Relaxed structures from a DFT study of Te on Au's site at the top of the slip by 1/6[11-2] on (111) in Au (Fm-3m)

They can include metastable forms and reference structures, such as a clean host or a free molecule. Learned potentials proposed many of the starting structures, and made any amorphous part.

A guest at one site (Au107Te), relaxed in r2SCAN with the slip held:
108
Lattice="8.7494 -5.0515 0 0 10.1029 0 0.802 0.4631 21.5242" pbc="T T T"
Au 5.837 -1.686 1.126
Au 8.749 -1.682 1.126
Au 1.458 0.842 1.12
Au 4.375 0.842 1.121
Au 7.29 0.841 1.13
Au 2.917 3.368 1.121
Au 5.83 3.366 1.126
Au 8.749 3.366 1.125
Au 1.459 5.898 1.126
Au 4.374 5.893 1.13
Au 7.29 5.894 1.125
Au 2.918 8.418 1.126
Au 8.747 -3.368 3.49
Au 4.388 -0.851 3.487
Au 7.297 -0.843 3.507
Au 2.917 1.684 3.485
Au 5.83 1.679 3.5
Au 8.75 1.686 3.506
Au 1.457 4.226 3.487
Au 4.369 4.209 3.5
Au 7.28 4.203 3.49
Au 2.918 6.741 3.507
Au 5.835 6.734 3.506
Au 1.457 9.259 3.49
Au 2.938 -0.009 5.844
Au 1.461 2.549 5.844
Au 8.731 5.041 5.846
Au 7.309 -2.534 5.896
Au 5.845 -0.017 5.877
Au 8.756 0.014 5.882
Au 4.36 2.518 5.876
Au 7.272 2.516 5.872
Au 5.815 5.04 5.872
Au 2.908 5.071 5.877
Au 1.46 7.596 5.896
Au 4.39 7.576 5.882
Au 5.875 -1.684 8.291
Au 8.76 -1.619 8.295
Au 4.439 0.834 8.269
Au 7.307 0.838 8.286
Au 5.8 3.349 8.282
Au 8.68 3.312 8.287
Au 2.941 3.427 8.269
Au 1.479 5.93 8.291
Au 4.38 5.909 8.286
Au 7.208 5.861 8.287
Au 2.978 8.396 8.295
Te 1.399 0.808 8.408
Au 6.635 2.144 10.746
Au 5.174 4.673 10.746
Au 6.635 -2.907 10.759
Au 5.179 -0.378 10.752
Au 8.085 -0.368 10.769
Au 3.742 2.16 10.756
Au 2.262 4.674 10.752
Au 8.067 4.657 10.804
Au 0.8 7.2 10.759
Au 3.724 7.185 10.769
Au 2.286 -0.415 10.857
Au 0.783 2.188 10.857
Au 5.172 -2.053 13.15
Au 6.635 0.47 13.147
Au 5.186 2.994 13.148
Au 0.808 5.506 13.15
Au 3.725 5.511 13.147
Au 8.074 -2.054 13.177
Au 0.791 0.457 13.185
Au 3.727 0.473 13.169
Au 2.273 2.991 13.169
Au 8.095 2.977 13.158
Au 6.625 5.522 13.158
Au 2.259 8.019 13.177
Au 8.089 -3.746 15.541
Au 3.718 -1.219 15.535
Au 6.629 -1.216 15.531
Au 2.26 1.305 15.538
Au 5.18 1.309 15.531
Au 8.095 1.302 15.526
Au 0.804 3.829 15.535
Au 3.724 3.832 15.531
Au 6.636 3.831 15.528
Au 2.262 6.349 15.531
Au 5.175 6.36 15.526
Au 0.8 8.878 15.541
Au 6.632 -2.903 17.907
Au 2.259 -0.382 17.909
Au 5.179 -0.378 17.903
Au 8.092 -0.375 17.901
Au 0.799 2.148 17.909
Au 3.718 2.147 17.904
Au 6.639 2.146 17.901
Au 2.262 4.674 17.903
Au 5.178 4.676 17.901
Au 8.091 4.671 17.908
Au 0.801 7.195 17.907
Au 3.721 7.195 17.901
Au 5.176 -2.064 20.279
Au 8.093 -2.061 20.278
Au 0.799 0.462 20.279
Au 3.72 0.463 20.274
Au 6.639 0.463 20.279
Au 2.261 2.991 20.274
Au 5.177 2.989 20.273
Au 8.091 2.986 20.279
Au 0.8 5.515 20.279
Au 3.721 5.518 20.279
Au 6.631 5.514 20.279
Au 2.262 8.039 20.278

A guest at one site (Au107Te), relaxed in r2SCAN with the slip held:
108
Lattice="8.7494 -5.0515 0 0 10.1029 0 0.802 0.4631 21.5242" pbc="T T T"
Au 5.836 -1.679 1.126
Au 8.752 -1.688 1.123
Au 1.443 0.833 1.101
Au 4.374 0.839 1.101
Au 7.307 0.833 1.104
Au 2.914 3.369 1.101
Au 5.835 3.369 1.098
Au 8.747 3.362 1.124
Au 1.464 5.894 1.126
Au 4.375 5.912 1.104
Au 7.285 5.894 1.124
Au 2.914 8.424 1.123
Au 5.86 1.667 3.446
Au 4.374 4.241 3.446
Au 8.738 -3.377 3.499
Au 4.376 -0.832 3.505
Au 7.306 -0.847 3.501
Au 2.886 1.666 3.453
Au 8.761 1.674 3.503
Au 1.467 4.205 3.505
Au 7.282 4.204 3.502
Au 2.92 6.751 3.501
Au 5.831 6.751 3.503
Au 1.445 9.256 3.499
Au 7.289 -2.526 5.9
Au 2.889 -0.048 5.901
Au 5.862 -0.045 5.902
Au 8.751 -0.002 5.904
Au 1.403 2.526 5.901
Te 4.381 2.53 5.935
Au 7.345 2.522 5.902
Au 8.746 5.05 5.896
Au 2.892 5.099 5.902
Au 5.857 5.1 5.902
Au 1.457 7.576 5.9
Au 4.374 7.579 5.904
Au 5.831 -1.692 8.315
Au 8.734 -1.672 8.308
Au 1.458 0.842 8.301
Au 7.285 0.849 8.315
Au 8.768 3.374 8.305
Au 1.45 5.896 8.315
Au 4.378 5.885 8.315
Au 7.306 5.906 8.305
Au 2.919 8.399 8.308
Au 4.367 0.802 8.378
Au 2.878 3.381 8.378
Au 5.871 3.39 8.377
Au 6.643 -2.909 10.762
Au 2.263 -0.376 10.753
Au 5.185 -0.398 10.792
Au 8.095 -0.378 10.766
Au 0.806 2.148 10.753
Au 3.719 2.147 10.796
Au 6.635 2.134 10.79
Au 2.248 4.69 10.792
Au 5.166 4.679 10.79
Au 8.089 4.67 10.754
Au 0.802 7.208 10.762
Au 3.72 7.199 10.766
Au 8.097 -2.064 13.142
Au 0.801 0.462 13.136
Au 2.261 8.044 13.142
Au 5.181 -2.07 13.153
Au 3.714 0.459 13.155
Au 6.637 0.46 13.161
Au 2.255 2.987 13.155
Au 5.176 2.988 13.164
Au 8.095 2.994 13.15
Au 0.798 5.522 13.153
Au 3.717 5.518 13.161
Au 6.64 5.514 13.15
Au 8.095 -3.745 15.518
Au 3.718 -1.224 15.523
Au 6.641 -1.226 15.523
Au 2.258 1.304 15.521
Au 5.176 1.301 15.528
Au 8.095 1.306 15.525
Au 0.799 3.832 15.523
Au 3.714 3.832 15.528
Au 6.635 3.831 15.524
Au 2.258 6.364 15.523
Au 5.178 6.357 15.525
Au 0.804 8.883 15.518
Au 6.638 -2.901 17.896
Au 2.257 -0.382 17.895
Au 5.178 -0.381 17.894
Au 8.096 -0.382 17.899
Au 0.798 2.146 17.895
Au 3.715 2.145 17.894
Au 6.637 2.145 17.893
Au 2.259 4.675 17.894
Au 5.176 4.675 17.893
Au 8.093 4.673 17.891
Au 0.806 7.199 17.896
Au 3.717 7.202 17.899
Au 5.177 -2.057 20.27
Au 8.092 -2.064 20.274
Au 0.797 0.46 20.268
Au 3.717 0.461 20.263
Au 6.637 0.462 20.265
Au 2.258 2.989 20.263
Au 5.177 2.989 20.258
Au 8.096 2.989 20.263
Au 0.807 5.512 20.27
Au 3.718 5.517 20.265
Au 6.637 5.517 20.263
Au 2.259 8.04 20.274

A guest at one site (Au107Te), relaxed in r2SCAN with the slip held:
108
Lattice="8.7494 -5.0515 0 0 10.1029 0 0.802 0.4631 21.5242" pbc="T T T"
Au 5.846 -1.69 1.118
Au 8.756 -1.687 1.121
Au 1.425 0.823 1.064
Au 4.406 0.823 1.064
Au 7.303 0.834 1.12
Au 2.916 3.404 1.064
Au 5.826 3.364 1.121
Au 8.737 3.361 1.117
Au 1.46 5.908 1.118
Au 4.374 5.908 1.12
Au 7.28 5.886 1.117
Au 2.917 8.426 1.121
Au 8.693 -3.367 3.52
Au 4.404 -0.892 3.52
Au 7.292 -0.842 3.521
Te 2.915 1.683 3.526
Au 5.889 1.683 3.521
Au 8.749 1.686 3.521
Au 7.291 4.209 3.52
Au 1.43 4.26 3.52
Au 4.402 4.259 3.521
Au 2.917 6.736 3.521
Au 5.834 6.734 3.521
Au 1.43 9.212 3.52
Au 7.279 -2.518 5.922
Au 5.827 0.003 5.921
Au 8.737 0.006 5.924
Au 7.303 2.533 5.924
Au 2.916 5.045 5.921
Au 5.845 5.058 5.924
Au 8.755 5.055 5.922
Au 1.458 7.563 5.922
Au 4.374 7.563 5.924
Au 2.917 -0.037 5.979
Au 1.426 2.545 5.979
Au 4.409 2.545 5.978
Au 5.829 -1.684 8.31
Au 8.734 -1.675 8.329
Au 1.454 0.84 8.332
Au 4.378 0.84 8.332
Au 7.29 0.845 8.313
Au 2.917 3.371 8.332
Au 5.848 3.376 8.332
Au 8.754 3.366 8.309
Au 1.456 5.89 8.31
Au 4.377 5.891 8.313
Au 7.292 5.898 8.309
Au 2.917 8.402 8.329
Au 6.636 -2.904 10.757
Au 2.259 -0.379 10.766
Au 5.178 -0.382 10.765
Au 8.091 -0.375 10.764
Au 0.801 2.146 10.766
Au 3.718 2.146 10.77
Au 6.636 2.145 10.766
Au 2.258 4.675 10.765
Au 5.176 4.675 10.766
Au 8.093 4.672 10.755
Au 0.803 7.199 10.757
Au 3.721 7.194 10.764
Au 5.181 -2.067 13.141
Au 8.091 -2.062 13.142
Au 0.801 0.462 13.142
Au 3.719 0.46 13.145
Au 6.636 0.462 13.143
Au 2.257 2.991 13.145
Au 5.176 2.988 13.143
Au 8.095 2.989 13.14
Au 0.801 5.52 13.141
Au 3.719 5.516 13.143
Au 6.636 5.516 13.14
Au 2.26 8.038 13.142
Au 8.09 -3.747 15.513
Au 3.72 -1.222 15.513
Au 6.637 -1.224 15.517
Au 2.258 1.304 15.512
Au 5.179 1.304 15.512
Au 8.097 1.305 15.515
Au 0.801 3.833 15.513
Au 3.719 3.833 15.512
Au 6.635 3.831 15.51
Au 2.259 6.359 15.517
Au 5.179 6.36 15.515
Au 0.8 8.879 15.513
Au 6.634 -2.906 17.89
Au 2.259 -0.381 17.881
Au 5.178 -0.38 17.882
Au 8.097 -0.381 17.888
Au 0.8 2.147 17.881
Au 3.719 2.147 17.878
Au 6.638 2.148 17.882
Au 2.26 4.675 17.882
Au 5.179 4.675 17.882
Au 8.089 4.67 17.885
Au 0.8 7.198 17.89
Au 3.719 7.203 17.888
Au 0.788 0.455 20.243
Au 3.719 0.46 20.243
Au 6.65 0.454 20.246
Au 2.258 2.991 20.243
Au 5.18 2.991 20.242
Au 3.718 5.532 20.246
Au 5.179 -2.06 20.266
Au 8.095 -2.067 20.264
Au 8.091 2.985 20.266
Au 0.806 5.515 20.266
Au 6.63 5.515 20.266
Au 2.258 8.044 20.264

A guest at one site (Au107Te), relaxed in r2SCAN with the slip held:
108
Lattice="8.7494 -5.0515 0 0 10.1029 0 0.802 0.4631 21.5242" pbc="T T T"
Au 5.833 -1.684 1.139
Au 8.721 -1.635 1.139
Te 1.459 0.843 1.141
Au 4.432 0.841 1.141
Au 7.29 0.843 1.14
Au 8.722 3.318 1.138
Au 2.944 3.417 1.141
Au 5.833 3.368 1.14
Au 1.458 5.894 1.139
Au 4.375 5.892 1.14
Au 7.235 5.894 1.138
Au 2.945 8.37 1.139
Au 4.369 -0.839 3.539
Au 7.278 -0.836 3.542
Au 5.844 1.691 3.542
Au 8.75 1.67 3.539
Au 1.457 4.203 3.539
Au 4.387 4.216 3.542
Au 7.297 4.213 3.539
Au 2.915 6.721 3.542
Au 5.821 6.742 3.539
Au 8.718 -3.349 3.597
Au 2.95 1.703 3.597
Au 1.459 9.225 3.597
Au 7.276 -2.517 5.938
Au 2.919 -0.002 5.942
Au 5.832 0.004 5.921
Au 8.746 -0.003 5.918
Au 1.458 2.529 5.942
Au 4.389 2.534 5.942
Au 7.295 2.525 5.92
Au 2.919 5.048 5.921
Au 8.746 5.05 5.942
Au 5.835 5.055 5.92
Au 1.459 7.56 5.938
Au 4.371 7.576 5.918
Au 5.83 -1.682 8.304
Au 8.748 -1.681 8.312
Au 1.457 0.841 8.316
Au 4.375 0.84 8.311
Au 7.293 0.843 8.304
Au 2.915 3.369 8.311
Au 5.837 3.37 8.309
Au 8.747 3.366 8.309
Au 1.459 5.89 8.304
Au 4.376 5.894 8.304
Au 7.289 5.892 8.309
Au 2.918 8.417 8.312
Au 6.632 -2.903 10.75
Au 0.801 7.195 10.75
Au 2.261 -0.382 10.757
Au 5.178 -0.379 10.752
Au 8.091 -0.374 10.753
Au 0.799 2.149 10.757
Au 3.719 2.147 10.752
Au 6.637 2.146 10.751
Au 2.26 4.674 10.752
Au 5.177 4.675 10.751
Au 8.093 4.673 10.753
Au 3.722 7.194 10.753
Au 5.179 -2.065 13.134
Au 8.092 -2.061 13.132
Au 0.8 0.462 13.131
Au 3.721 0.463 13.13
Au 6.638 0.463 13.134
Au 2.261 2.991 13.13
Au 5.177 2.989 13.13
Au 8.091 2.986 13.132
Au 0.801 5.518 13.134
Au 3.72 5.518 13.134
Au 6.631 5.514 13.132
Au 2.261 8.039 13.132
Au 8.091 -3.746 15.499
Au 3.72 -1.222 15.501
Au 6.639 -1.223 15.506
Au 2.261 1.305 15.496
Au 5.179 1.306 15.501
Au 8.092 1.304 15.509
Au 0.802 3.833 15.501
Au 3.72 3.832 15.501
Au 6.631 3.828 15.504
Au 2.26 6.361 15.506
Au 5.175 6.355 15.509
Au 0.801 8.881 15.499
Au 6.636 -2.909 17.882
Au 2.26 -0.382 17.861
Au 5.192 -0.388 17.864
Au 8.097 -0.378 17.885
Au 0.799 2.149 17.861
Au 3.721 2.149 17.86
Au 6.633 2.143 17.884
Au 2.26 4.69 17.864
Au 5.172 4.673 17.884
Au 8.079 4.664 17.862
Au 0.799 7.202 17.882
Au 3.721 7.201 17.885
Au 0.768 0.444 20.207
Au 3.75 0.445 20.206
Au 2.26 3.025 20.206
Au 5.19 -2.069 20.261
Au 8.099 -2.066 20.264
Au 6.647 0.455 20.264
Au 5.171 2.985 20.264
Au 8.08 2.982 20.261
Au 0.803 5.529 20.261
Au 3.718 5.529 20.264
Au 6.623 5.507 20.261
Au 2.261 8.047 20.264

A guest at one site (Au107Te), relaxed in r2SCAN with the slip held:
108
Lattice="8.7494 -5.0515 0 0 10.1029 0 0.802 0.4631 21.5242" pbc="T T T"
Au 5.82 -1.678 1.16
Au 8.749 -1.691 1.158
Au 4.386 0.849 1.161
Au 7.292 0.828 1.158
Au 1.492 0.861 1.215
Au 8.75 3.331 1.216
Au 2.929 3.374 1.161
Au 5.839 3.371 1.159
Au 1.457 5.879 1.16
Au 4.363 5.901 1.158
Au 7.26 5.912 1.216
Au 2.91 8.422 1.158
Au 4.373 -0.838 3.54
Au 7.288 -0.845 3.537
Au 5.837 1.683 3.537
Au 1.461 4.206 3.54
Au 4.377 4.214 3.537
Au 2.912 6.734 3.537
Au 8.749 -3.364 3.561
Au 2.931 1.692 3.56
Au 8.75 1.666 3.557
Au 7.288 4.208 3.561
Au 5.818 6.744 3.557
Au 1.461 9.259 3.561
Au 7.289 -2.524 5.92
Au 2.919 0 5.922
Au 5.834 0.001 5.913
Au 8.749 -0.004 5.915
Au 1.459 2.528 5.922
Au 4.379 2.528 5.918
Au 7.289 2.524 5.921
Au 2.918 5.052 5.913
Au 5.83 5.051 5.921
Au 8.749 5.051 5.925
Au 1.458 7.575 5.92
Au 4.371 7.579 5.915
Au 5.832 -1.683 8.297
Au 8.748 -1.682 8.297
Au 1.461 0.843 8.297
Au 4.379 0.841 8.298
Au 7.289 0.838 8.297
Au 2.918 3.372 8.298
Au 5.833 3.368 8.3
Au 8.749 3.366 8.301
Au 1.459 5.892 8.297
Au 4.37 5.893 8.297
Au 7.29 5.894 8.301
Au 2.918 8.417 8.297
Au 6.634 -2.903 10.743
Au 2.262 -0.379 10.739
Au 5.181 -0.379 10.743
Au 8.093 -0.377 10.743
Au 0.802 2.148 10.739
Au 3.718 2.147 10.74
Au 6.633 2.143 10.742
Au 2.263 4.676 10.743
Au 5.172 4.673 10.742
Au 8.091 4.671 10.743
Au 0.803 7.196 10.743
Au 3.719 7.197 10.743
Au 5.18 -2.065 13.125
Au 8.093 -2.06 13.12
Au 0.803 0.463 13.115
Au 3.721 0.464 13.119
Au 6.633 0.462 13.127
Au 2.262 2.991 13.119
Au 5.172 2.986 13.122
Au 8.092 2.987 13.118
Au 0.802 5.519 13.125
Au 3.717 5.513 13.127
Au 6.633 5.515 13.118
Au 2.262 8.039 13.12
Au 8.09 -3.745 15.479
Au 3.734 -1.23 15.483
Au 6.639 -1.22 15.503
Au 2.263 1.307 15.479
Au 5.175 1.301 15.503
Au 8.091 1.308 15.5
Au 0.802 3.848 15.483
Au 3.714 3.831 15.503
Au 6.62 3.822 15.48
Au 2.263 6.36 15.503
Au 5.178 6.353 15.5
Au 0.802 8.879 15.479
Au 2.291 -0.398 17.824
Au 0.801 2.183 17.824
Au 8.06 4.653 17.825
Au 6.641 -2.908 17.882
Au 5.189 -0.386 17.882
Au 8.095 -0.365 17.88
Au 3.712 2.143 17.881
Au 6.623 2.141 17.879
Au 2.26 4.687 17.882
Au 5.165 4.665 17.879
Au 0.803 7.205 17.882
Au 3.732 7.193 17.88
Au 5.177 -2.063 20.282
Au 8.065 -2.013 20.282
Te 0.802 0.463 20.282
Au 3.775 0.463 20.283
Au 6.634 0.464 20.282
Au 8.065 2.939 20.281
Au 2.289 3.038 20.283
Au 5.177 2.989 20.282
Au 0.802 5.515 20.282
Au 3.719 5.513 20.282
Au 6.578 5.515 20.281
Au 2.289 7.991 20.282
